Relaxed point defects in SiBeN2 (Pna21)

Each is one defect in a periodic cell, named by the atoms that it adds and removes. Nearby atoms may have rearranged, and its site needn't be the most stable one. Unless it was free, the lattice is the bulk crystal's, which may come from another functional.

One interstitial F atom (Be48FN96Si48, charge -1), loosely relaxed in r2SCAN:
193
Lattice="0 11.4644 0 -9.9353 5.7322 0 0 0 14.0325" pbc="T T T"
Be -3.725 3.585 0.005
Be -6.21 5.016 0.005
Si -3.712 6.45 0.002
Si -1.228 7.885 0.002
Be -8.69 9.317 0.003
Be -3.726 9.316 0.004
Be -1.242 10.748 0.004
Si -3.71 12.181 0.003
Si -6.193 13.616 0
Be -8.693 15.05 0.003
N -1.266 2.166 1.732
N -1.249 4.997 1.733
N -8.702 6.416 1.726
N -3.745 6.431 1.741
N -6.221 7.887 1.715
N -1.258 7.9 1.743
N -8.701 12.184 1.709
N -3.74 12.165 1.742
N -6.223 13.633 1.74
N -3.716 3.601 1.769
N -6.196 4.996 1.769
N -8.678 9.343 1.763
N -3.713 9.333 1.772
N -6.19 10.739 1.75
N -1.228 10.729 1.772
N -8.677 15.063 1.766
Si -2.069 3.584 2.33
Si -4.555 5.014 2.337
Be -7.039 6.449 2.341
Be -2.077 6.447 2.337
Be -9.526 7.857 2.323
Be -4.561 7.878 2.337
Si -7.019 9.311 2.312
Si -2.07 9.315 2.342
Si -4.554 10.75 2.335
Si -9.535 10.775 2.288
Be -7.039 12.181 2.33
Be -2.072 12.182 2.34
Be -9.517 13.616 2.338
Be -4.555 13.615 2.34
Si -7.036 15.047 2.337
Si -9.517 16.474 2.338
N -9.539 7.742 4.017
N -6.925 9.264 4.008
N -9.61 10.898 3.963
N -2.092 3.564 4.074
N -4.569 5.031 4.078
N -7.032 6.461 4.11
N -2.088 6.48 4.108
N -4.542 7.856 4.108
N -2.089 9.299 4.084
N -4.559 10.773 4.078
N -7.027 12.206 4.106
N -2.078 12.184 4.111
N -9.517 13.628 4.114
N -4.548 13.597 4.108
N -7.047 15.029 4.078
N -9.537 16.459 4.081
Si -0.426 0.679 4.664
Si -2.901 2.145 4.677
Be -5.385 3.581 4.674
Be -0.422 3.572 4.67
Be -7.868 5.014 4.674
Be -2.907 5.019 4.677
Si -5.391 6.448 4.677
Si -0.441 6.484 4.662
Si -7.881 7.901 4.684
Si -2.912 7.885 4.681
Be -5.365 9.311 4.658
Be -0.415 9.313 4.677
Be -7.859 10.745 4.668
Be -2.909 10.749 4.677
Si -5.384 12.181 4.682
Si -7.872 13.616 4.678
F -8.76 9.4 5.198
N -0.434 0.688 6.417
N -2.928 2.162 6.421
N -5.383 3.598 6.45
N -7.862 4.986 6.449
N -5.39 6.424 6.422
N -0.441 6.429 6.417
N -2.919 7.902 6.425
N -5.382 12.169 6.426
N -7.882 13.636 6.423
N -2.915 5.008 6.452
N -7.838 7.821 6.487
N -5.379 9.339 6.457
N -0.414 9.328 6.455
N -2.897 10.728 6.453
N -0.515 3.579 6.577
N -7.823 10.813 6.574
Be -1.264 2.143 7.042
Si -3.741 3.582 7.017
Si -6.223 5.015 7.016
Si -1.278 5.021 7.042
Be -8.674 6.437 7.031
Be -3.733 6.448 7.016
Be -6.212 7.863 7.034
Be -1.242 7.877 7.02
Si -8.709 9.311 6.997
Si -3.743 9.314 7.022
Si -1.255 10.746 7.019
Be -8.684 12.191 7.042
Be -3.724 12.184 7.017
Be -6.208 13.61 7.018
Si -8.706 15.044 7.018
Si -6.204 10.762 7.051
N -1.26 2.118 8.813
N -3.707 3.563 8.763
N -6.192 5.032 8.762
N -1.24 5.055 8.788
N -8.708 6.455 8.806
N -3.74 6.467 8.794
N -6.214 7.865 8.808
N -1.255 7.87 8.794
N -8.677 9.294 8.767
N -3.705 9.298 8.766
N -6.165 10.761 8.794
N -1.226 10.761 8.764
N -8.713 12.208 8.812
N -3.735 12.2 8.794
N -6.221 13.593 8.795
N -8.676 15.03 8.763
Be -0.409 3.586 9.343
Si -7.868 7.882 9.348
Be -7.862 10.742 9.345
Si -0.415 0.712 9.36
Si -2.898 2.147 9.36
Be -5.378 3.583 9.352
Be -7.865 5.015 9.355
Be -2.897 5.021 9.36
Si -5.382 6.45 9.356
Si -0.418 6.459 9.365
Si -2.898 7.882 9.352
Be -5.372 9.314 9.366
Be -0.413 9.317 9.35
Be -2.895 10.748 9.352
Si -5.375 12.183 9.364
Si -7.866 13.615 9.358
N -0.402 0.696 11.104
N -2.888 2.168 11.103
N -5.387 3.6 11.128
N -0.421 3.601 11.127
N -7.872 4.995 11.127
N -2.907 4.999 11.131
N -5.367 6.428 11.1
N -0.402 6.437 11.108
N -7.851 7.897 11.098
N -2.884 7.899 11.097
N -5.384 9.331 11.134
N -0.421 9.332 11.124
N -7.871 10.732 11.127
N -2.904 10.73 11.127
N -5.363 12.169 11.107
N -7.85 13.635 11.101
Si -2.066 3.583 11.69
Si -4.55 5.016 11.696
Be -7.034 6.449 11.688
Be -2.066 6.452 11.695
Be -9.515 7.883 11.69
Be -4.547 7.881 11.691
Si -7.034 9.315 11.689
Si -2.066 9.315 11.692
Si -9.517 10.749 11.69
Si -4.549 10.75 11.695
Be -7.03 12.183 11.689
Be -2.065 12.181 11.695
Be -9.518 13.617 11.692
Be -4.547 13.616 11.698
Si -7.032 15.048 11.695
Si -9.518 16.478 11.692
N -2.053 3.563 13.429
N -4.535 5.034 13.438
N -7.038 6.462 13.449
N -7.017 9.296 13.431
N -2.052 9.298 13.435
N -9.501 10.769 13.431
N -4.532 10.766 13.436
N -7.033 12.204 13.449
N -7.018 15.031 13.438
N -9.504 16.494 13.432
N -2.072 6.471 13.459
N -9.521 7.861 13.46
N -4.551 7.863 13.455
N -2.07 12.198 13.461
N -9.525 13.603 13.454
N -4.551 13.597 13.465
Si -1.228 2.151 14.03
Be -1.252 5.015 14.024
Si -8.677 6.443 14.027
Si -6.194 7.876 14.019
Be -6.206 10.751 14.03
Si -8.674 12.19 14.014

One interstitial F atom (Be48FN96Si48, charge +1), loosely relaxed in r2SCAN:
193
Lattice="0 11.4644 0 -9.9353 5.7322 0 0 0 14.0325" pbc="T T T"
Si -1.233 2.144 0.003
Be -3.73 3.569 0
Si -3.715 12.178 0.002
N -6.327 7.895 1.586
N -1.263 2.164 1.746
N -8.71 6.422 1.737
N -3.718 6.411 1.67
Be -4.525 7.907 1.701
N -1.257 7.892 1.729
N -3.68 9.371 1.689
N -8.709 12.159 1.739
N -3.747 12.162 1.749
N -6.226 13.627 1.742
N -3.72 3.606 1.78
N -6.199 5.001 1.764
N -1.232 5 1.772
N -8.692 9.332 1.767
N -6.196 10.718 1.761
N -1.225 10.726 1.774
N -8.679 15.059 1.771
Si -2.072 3.582 2.334
Si -4.558 5.028 2.322
Be -7.043 6.444 2.297
Be -2.062 6.45 2.31
Be -9.526 7.876 2.33
Si -7.047 9.306 2.304
Si -2.06 9.309 2.313
Si -9.523 10.744 2.329
Si -4.558 10.742 2.327
Be -7.039 12.175 2.33
Be -2.073 12.177 2.337
Be -9.516 13.606 2.327
Be -4.558 13.612 2.336
Si -7.035 15.043 2.33
Si -9.517 16.473 2.331
F -4.976 7.925 3.224
N -2.082 3.562 4.081
N -4.554 5.056 4.081
N -7.008 6.463 4.126
N -2.05 6.463 4.11
N -9.508 7.854 4.107
N -7.034 9.281 4.074
N -2.085 9.293 4.069
N -4.569 10.741 4.087
N -9.527 10.753 4.076
N -7.026 12.189 4.105
N -2.062 12.191 4.111
N -9.508 13.59 4.104
N -4.545 13.59 4.112
N -7.044 15.025 4.078
N -9.528 16.491 4.079
N -4.515 7.868 4.624
Si -0.414 0.709 4.677
Si -2.898 2.143 4.679
Be -5.39 3.558 4.679
Be -0.415 3.572 4.674
Be -7.874 4.996 4.683
Be -2.892 5.004 4.684
Si -0.391 6.433 4.676
Si -7.866 7.877 4.682
Be -0.39 9.315 4.672
Be -7.867 10.74 4.672
Be -2.904 10.748 4.681
Si -5.384 12.175 4.679
Si -7.862 13.605 4.675
Si -5.435 6.331 4.82
Si -2.753 7.881 4.767
Be -5.438 9.403 4.827
N -0.431 0.689 6.419
N -2.916 2.159 6.421
N -0.415 3.592 6.442
N -0.434 6.423 6.418
N -7.88 7.893 6.424
N -0.42 9.32 6.443
N -7.868 10.724 6.446
N -2.9 10.719 6.449
N -5.402 12.157 6.423
N -7.886 13.621 6.417
N -5.385 3.587 6.453
N -7.87 4.979 6.457
N -2.901 4.99 6.45
N -5.418 6.382 6.522
N -2.907 7.894 6.48
N -5.398 9.351 6.525
Be -1.242 2.139 7.021
Si -3.741 3.568 7.024
Si -1.256 5.003 7.02
Be -8.697 6.437 7.024
Si -8.712 9.307 7.018
Si -1.256 10.742 7.02
Be -8.696 12.172 7.018
Be -3.728 12.177 7.025
Be -6.212 13.599 7.022
Si -8.716 15.029 7.02
Si -6.248 4.965 7.076
Be -3.72 6.418 7.071
Be -6.229 7.874 7.068
Be -1.214 7.87 7.058
Si -3.743 9.326 7.059
Si -6.242 10.767 7.054
N -1.259 2.122 8.788
N -3.715 3.555 8.763
N -6.209 5.005 8.798
N -1.229 5.023 8.758
N -8.712 6.453 8.786
N -3.743 6.453 8.806
N -6.23 7.852 8.804
N -1.256 7.854 8.798
N -8.682 9.289 8.756
N -3.712 9.292 8.784
N -6.208 10.77 8.783
N -1.23 10.755 8.759
N -8.712 12.191 8.78
N -3.744 12.19 8.79
N -6.229 13.588 8.787
N -8.686 15.016 8.757
Si -7.878 7.87 9.35
Si -0.419 0.708 9.353
Si -2.901 2.139 9.356
Be -5.387 3.563 9.367
Be -0.417 3.573 9.353
Be -7.88 4.999 9.365
Be -2.897 5.001 9.358
Si -5.391 6.436 9.362
Si -0.416 6.437 9.352
Si -2.901 7.87 9.36
Be -5.387 9.311 9.361
Be -0.415 9.307 9.356
Be -7.878 10.748 9.353
Be -2.898 10.745 9.362
Si -5.387 12.182 9.362
Si -7.872 13.603 9.352
N -0.407 0.69 11.096
N -2.888 2.158 11.099
N -5.396 3.581 11.123
N -0.426 3.592 11.124
N -7.885 4.981 11.118
N -2.909 4.986 11.12
N -5.374 6.422 11.101
N -0.406 6.423 11.091
N -7.864 7.893 11.086
N -2.89 7.89 11.099
N -5.392 9.326 11.12
N -0.425 9.322 11.118
N -7.887 10.735 11.106
N -2.907 10.725 11.124
N -5.372 12.162 11.1
N -7.86 13.62 11.093
Si -2.07 3.573 11.693
Si -4.558 4.995 11.674
Be -7.054 6.427 11.665
Be -2.061 6.439 11.675
Be -9.525 7.875 11.688
Be -4.55 7.878 11.669
Si -7.05 9.322 11.654
Si -2.066 9.309 11.681
Si -9.526 10.742 11.688
Si -4.554 10.747 11.683
Be -7.04 12.177 11.687
Be -2.069 12.175 11.693
Be -9.52 13.605 11.684
Be -4.552 13.605 11.695
Si -7.043 15.034 11.688
Si -9.526 16.47 11.69
N -2.056 3.558 13.438
N -4.545 5.005 13.413
N -7.064 6.435 13.407
N -2.059 6.455 13.433
N -7.041 9.309 13.384
N -2.047 9.29 13.42
N -9.508 10.759 13.432
N -4.539 10.767 13.423
N -7.025 15.02 13.433
N -9.515 16.485 13.434
N -4.563 7.847 13.482
N -9.529 7.855 13.461
N -7.04 12.192 13.458
N -2.074 12.192 13.467
N -9.521 13.588 13.456
N -4.557 13.59 13.466
Si -6.262 7.871 13.924
Be -6.22 5.003 14.014
Be -1.237 5.004 14.027
Si -8.693 6.435 14.022
Si -3.694 6.396 13.967
Si -1.225 7.874 14.015
Be -8.706 9.312 14.02
Be -3.697 9.358 13.975
Be -6.215 10.741 14.013
Be -1.242 10.744 14.03
Si -8.68 12.173 14.027
Si -6.199 13.607 14.03
Be -8.697 15.04 14.03

One interstitial F atom (Be48FN96Si48, atomic moments summing to 0.7 μB), loosely relaxed in r2SCAN:
193
Lattice="0 11.4644 0 -9.9353 5.7322 0 0 0 14.0325" pbc="T T T"
Si -1.23 2.153 0.001
Be -1.242 5.018 -0.001
Be -8.694 9.322 0.003
Si -3.712 12.182 0
N -1.256 2.169 1.741
N -8.706 6.432 1.739
N -3.739 6.43 1.734
N -6.223 7.896 1.738
N -1.252 7.897 1.735
N -8.702 12.164 1.734
N -3.734 12.161 1.74
N -6.21 13.618 1.708
N -3.708 3.599 1.761
N -6.196 4.998 1.757
N -1.224 4.999 1.768
N -8.676 9.336 1.767
N -3.707 9.33 1.762
N -6.185 10.73 1.757
N -1.227 10.729 1.761
N -8.676 15.061 1.753
Si -2.067 3.585 2.332
Si -4.551 5.011 2.322
Be -2.068 6.447 2.33
Be -7.037 6.451 2.333
Be -9.522 7.883 2.329
Be -4.55 7.879 2.329
Si -7.028 9.319 2.321
Si -2.065 9.312 2.326
Si -9.516 10.749 2.332
Si -4.543 10.743 2.327
Be -7.022 12.174 2.315
Be -2.063 12.178 2.332
Be -9.516 13.611 2.325
Be -4.544 13.607 2.325
Si -7.023 15.027 2.288
Si -9.519 16.474 2.313
N -7.011 14.971 4.011
N -2.076 3.564 4.075
N -4.562 5.025 4.06
N -7.034 6.471 4.127
N -2.058 6.465 4.104
N -9.516 7.868 4.095
N -4.539 7.864 4.093
N -7.035 9.307 4.058
N -2.073 9.294 4.07
N -9.526 10.768 4.077
N -4.546 10.756 4.07
N -7.004 12.176 4.081
N -2.039 12.19 4.11
N -9.503 13.594 4.101
N -4.521 13.58 4.094
N -9.526 16.49 4.056
Be -7.846 4.958 4.551
Si -7.847 13.579 4.643
Si -0.391 0.713 4.668
Si -2.881 2.141 4.671
Be -5.354 3.558 4.654
Be -0.417 3.589 4.673
Be -2.901 5.011 4.668
Si -5.369 6.443 4.668
Si -0.413 6.449 4.672
Si -7.875 7.915 4.667
Si -2.897 7.881 4.667
Be -5.376 9.312 4.663
Be -0.412 9.311 4.659
Be -2.884 10.742 4.671
Be -7.853 10.752 4.662
Si -5.363 12.169 4.664
N -7.697 4.493 6.137
N -0.392 0.702 6.427
N -2.884 2.159 6.416
N -5.327 3.559 6.429
N -2.893 4.996 6.439
N -5.331 6.41 6.388
N -0.435 6.44 6.418
N -2.912 7.904 6.411
N -7.925 8.08 6.375
N -5.374 9.338 6.438
N -0.425 9.322 6.442
N -2.874 10.731 6.447
N -7.853 10.79 6.438
N -5.37 12.155 6.408
N -7.871 13.536 6.396
N -0.424 3.631 6.453
Be -1.252 2.173 7.026
Si -3.714 3.572 7.013
Si -6.195 4.979 6.99
Si -1.27 5.036 7.018
Be -3.72 6.446 7
Be -6.223 7.886 7.009
Be -1.264 7.878 7.014
Si -3.734 9.318 7.011
Si -8.719 9.42 7.015
Si -6.214 10.756 7.008
Si -1.237 10.752 7.032
Be -8.691 12.167 7.014
Be -3.707 12.178 7.013
Be -6.177 13.591 7.004
Si -8.74 14.906 6.997
F -7.49 6.121 7.224
Be -8.843 6.803 7.174
N -8.676 15.044 8.724
N -1.281 2.152 8.797
N -3.706 3.57 8.756
N -6.16 4.978 8.767
N -1.234 5.052 8.759
N -3.744 6.472 8.781
N -6.247 7.864 8.792
N -1.261 7.876 8.785
N -8.688 9.35 8.762
N -3.717 9.301 8.754
N -6.196 10.767 8.752
N -1.233 10.781 8.773
N -8.712 12.217 8.784
N -3.741 12.202 8.786
N -6.219 13.593 8.778
N -8.806 6.565 8.909
Be -7.872 5.044 9.347
Be -2.904 5.025 9.348
Si -5.395 6.436 9.335
Si -2.909 7.884 9.347
Be -5.389 9.313 9.349
Si -5.385 12.181 9.347
Si -7.858 13.624 9.342
Si -0.478 0.748 9.418
Si -2.917 2.159 9.357
Be -5.371 3.581 9.354
Be -0.424 3.606 9.355
Si -0.419 6.464 9.351
Si -7.887 7.934 9.39
Be -0.42 9.329 9.351
Be -2.908 10.749 9.351
Be -7.865 10.773 9.356
N -0.443 0.707 11.148
N -2.895 2.172 11.1
N -5.389 3.6 11.127
N -0.427 3.609 11.125
N -7.885 5.01 11.119
N -2.909 5.003 11.121
N -5.377 6.431 11.087
N -0.405 6.439 11.094
N -7.858 7.928 11.125
N -2.891 7.902 11.09
N -5.394 9.339 11.124
N -0.423 9.339 11.118
N -7.875 10.746 11.126
N -2.913 10.734 11.124
N -5.373 12.168 11.091
N -7.856 13.647 11.083
Si -2.073 3.589 11.691
Si -4.555 5.02 11.686
Be -7.037 6.464 11.688
Be -2.07 6.454 11.686
Be -9.527 7.895 11.709
Be -4.557 7.883 11.681
Si -7.034 9.335 11.704
Si -2.072 9.318 11.685
Si -9.522 10.757 11.69
Si -4.556 10.753 11.689
Be -7.037 12.192 11.682
Be -2.086 12.185 11.714
Be -9.519 13.621 11.684
Be -4.554 13.618 11.689
Si -7.037 15.059 11.683
Si -9.53 16.489 11.698
N -2.053 3.567 13.434
N -4.536 5.038 13.43
N -7.016 9.307 13.443
N -2.051 9.299 13.428
N -9.505 10.769 13.433
N -4.535 10.769 13.431
N -7.039 12.201 13.446
N -7.02 15.033 13.426
N -9.502 16.499 13.437
N -7.04 6.473 13.456
N -2.07 6.469 13.456
N -9.523 7.87 13.469
N -4.556 7.865 13.454
N -2.075 12.202 13.469
N -9.522 13.598 13.453
N -4.549 13.595 13.451
Be -3.725 3.586 14.027
Be -6.209 5.022 14.024
Si -8.679 6.453 14.03
Si -3.711 6.452 14.026
Si -6.194 7.886 14.029
Si -1.228 7.885 14.026
Be -3.725 9.317 14.027
Be -1.245 10.75 14.031
Be -6.205 10.752 14.03
Si -8.677 12.184 14.024
Si -6.191 13.612 14.007
Be -8.695 15.049 14.023
